Relaxed point defects in NbGe (P213)

Each is one defect in a periodic cell, named by the atoms that it adds and removes. Nearby atoms may have rearranged, and its site needn't be the most stable one. Unless it was free, the lattice is the bulk crystal's, which may come from another functional.

One interstitial O atom (Ge8Nb8O), relaxed in r2SCAN with the lattice free:
17
Lattice="5.185 0.0139 -5.185 0.014 5.1851 5.1849 5.185 -5.185 0.0141" pbc="T T T"
O 6.299 -1.082 -3.808
Ge 7.477 -3.273 -3.155
Nb 7.182 -0.523 -2.076
Ge 4.619 0.597 -2.129
Ge 5.66 2.924 -0.814
Ge 5.667 -2.05 -0.619
Nb 3.111 2.106 -0.62
Ge 3.304 -0.443 0.198
Ge 8.309 -0.45 0.423
Nb 0.555 0.636 0.494
Nb 5.841 0.614 0.506
Nb 4.603 -1.967 1.849
Nb 4.581 3.22 1.936
Ge 2.082 2.093 2.008
Ge 4.673 0.544 3.017
Nb 1.998 4.561 3.073
Nb 3.138 2.079 4.552
